Relaxed surfaces of WSiO5 (C2/c)

Miller indices refer to the conventional cell with roughly a = 7.5 Å, b = 7.7 Å, c = 7.5 Å, beta = 119.0°. A slab's termination, or an adsorbate's site, needn't be the most stable one. Unless it was free, the lattice is the bulk crystal's, which may come from another functional.

A (110) slab (30 O, 6 Si and 6 W atoms), relaxed in r2SCAN:
42
Lattice="5.2493 0 0 -2.5585 6.8806 0 0 0 28.1687" pbc="T T F"
O 1.748 6.66 7.636
O 2.929 3.351 7.784
O 1.725 0.367 8.022
O -0.035 4.758 8.3
Si 0.422 6.252 8.436
O -0.25 2.138 8.789
W 0.203 0.474 9.003
W 3.747 3.818 9.209
O 2.967 5.416 9.583
O 3.432 0.084 9.93
O 2.827 2.614 10.378
O 1.025 0.72 10.685
O -0.142 3.888 10.718
Si 2.575 1.142 10.96
Si 0.09 3.978 12.273
O 3.015 0.991 12.478
O 1.563 4.578 12.606
O -0.079 2.528 13.038
O -1.038 4.944 12.959
O 2.472 6.823 13.862
W 3.98 1.492 14.084
W 2.701 4.932 14.084
O 2.93 3.041 14.307
O 2.789 0.456 15.131
O 1.19 4.92 15.209
O -1.411 5.287 15.563
O -0.304 1.993 15.691
Si 0.062 5.887 15.895
Si 0.135 1.842 17.209
O 1.686 2.264 17.484
O 0.295 5.977 17.45
O -0.117 0.37 17.791
O -0.721 2.9 18.238
O 2.435 4.449 18.586
W 1.654 6.047 18.96
W 2.508 2.51 19.166
O 2.961 0.847 19.379
Si -0.27 3.613 19.733
O 0.188 5.107 19.869
O 0.986 2.617 20.147
O 2.473 6.514 20.384
O 3.653 3.205 20.533

A (10-1) slab (40 O, 8 Si and 8 W atoms), relaxed in r2SCAN:
56
Lattice="7.4419 0 0 0 7.4167 0 0 0 27.4991" pbc="T T F"
O 3.162 2.977 6.869
O 4.91 7.38 7.673
O 1.897 5.142 8.311
O 0.533 3.204 8.432
W 2.523 3.325 8.386
O 6.46 5.482 8.718
Si 0.412 4.75 8.93
W 5.737 7.248 9.143
O 2.324 1.644 9.233
O 0.186 0.143 9.467
O 5.613 1.688 9.577
O 3.888 3.692 9.641
Si 1.257 0.999 10.279
Si 4.842 2.718 10.525
O 4.629 6.831 10.507
O 0.773 4.663 10.552
O 2.121 0.008 11.244
O 0.584 2.108 11.297
O 5.873 3.668 11.327
O 4.036 1.81 11.625
W 0.169 3.794 12.052
W 3.718 0.039 12.233
O 3.604 5.606 12.616
O 7.281 5.544 12.709
O 1.815 3.71 12.984
O 5.464 0.04 13.07
O 6.686 3.206 13.741
Si 2.954 4.598 13.719
O 2.839 0.502 13.759
Si 6.571 6.527 13.78
O 4.061 3.668 14.429
O 0.269 7.415 14.515
O 2.245 5.581 14.79
O 5.921 5.519 14.884
W 5.807 3.669 15.266
W 1.914 7.331 15.447
O 5.489 1.899 15.874
O 3.652 0.04 16.173
O 1.499 1.6 16.202
O 7.405 3.701 16.255
O 1.31 6.462 16.947
Si 4.683 0.99 16.974
O 4.896 4.294 16.992
Si 0.827 2.71 17.22
O 5.638 0.016 17.859
O 3.913 2.02 17.922
O 1.898 3.565 18.032
O 7.201 2.065 18.266
W 3.789 3.877 18.356
Si 1.671 6.375 18.569
O 3.065 5.643 18.781
W 7.002 0.383 19.113
O 1.551 0.504 19.067
O 0.186 5.983 19.188
O 4.615 3.745 19.826
O 6.363 0.731 20.63

A (001) slab (40 O, 8 Si and 8 W atoms), relaxed in r2SCAN:
56
Lattice="7.4307 0 0 0 7.4167 0 0 0 27.5184" pbc="T T F"
O 0.708 0.222 7.458
O 5.262 0.021 7.719
O 4.192 4.549 7.809
O 2.272 2.7 8.096
Si 1.33 1.463 8.42
W 6.669 0.049 8.641
O 7.252 1.905 8.867
W 3.707 3.602 9.132
O 6.939 5.741 9.326
O 1.906 0.481 9.625
O 4.102 1.775 9.627
O 5.306 3.842 10.119
O 2.715 4.497 10.348
O 6.247 0.456 10.527
Si 3.073 1.01 10.609
Si 6.519 4.75 10.565
O 0.335 3.882 11.09
O 3.858 7.332 11.484
O 2.339 2.093 11.599
O 6 5.663 11.822
W 5.655 0.066 12.175
W 1.894 3.843 12.157
O 1.68 5.67 12.627
O 5.334 1.881 12.656
O 3.596 3.876 13.038
O 7.297 0.129 13.125
O 0.982 3.292 13.605
Si 4.694 2.918 13.737
Si 1.03 6.627 13.782
O 4.742 7 13.913
O 5.858 3.838 14.394
O 2.127 0.167 14.481
O 4.044 1.962 14.891
O 0.39 5.589 14.862
W 0.069 3.775 15.344
W 3.83 0.135 15.361
O 7.155 1.954 15.697
O 3.385 5.801 15.92
O 1.866 3.624 16.035
O 5.389 0.173 16.429
Si 2.651 4.718 16.909
Si 6.635 1.041 16.953
O 6.907 4.165 16.991
O 3.008 0.788 17.171
O 0.418 0.134 17.399
O 3.818 4.189 17.894
O 1.622 5.483 17.891
O 6.215 2.033 18.192
W 2.017 7.311 18.386
O 5.902 5.613 18.652
W 6.486 3.758 18.877
Si 4.394 5.172 19.099
O 3.452 6.408 19.422
O 1.532 0.841 19.709
O 0.462 3.729 19.799
O 5.016 3.931 20.061
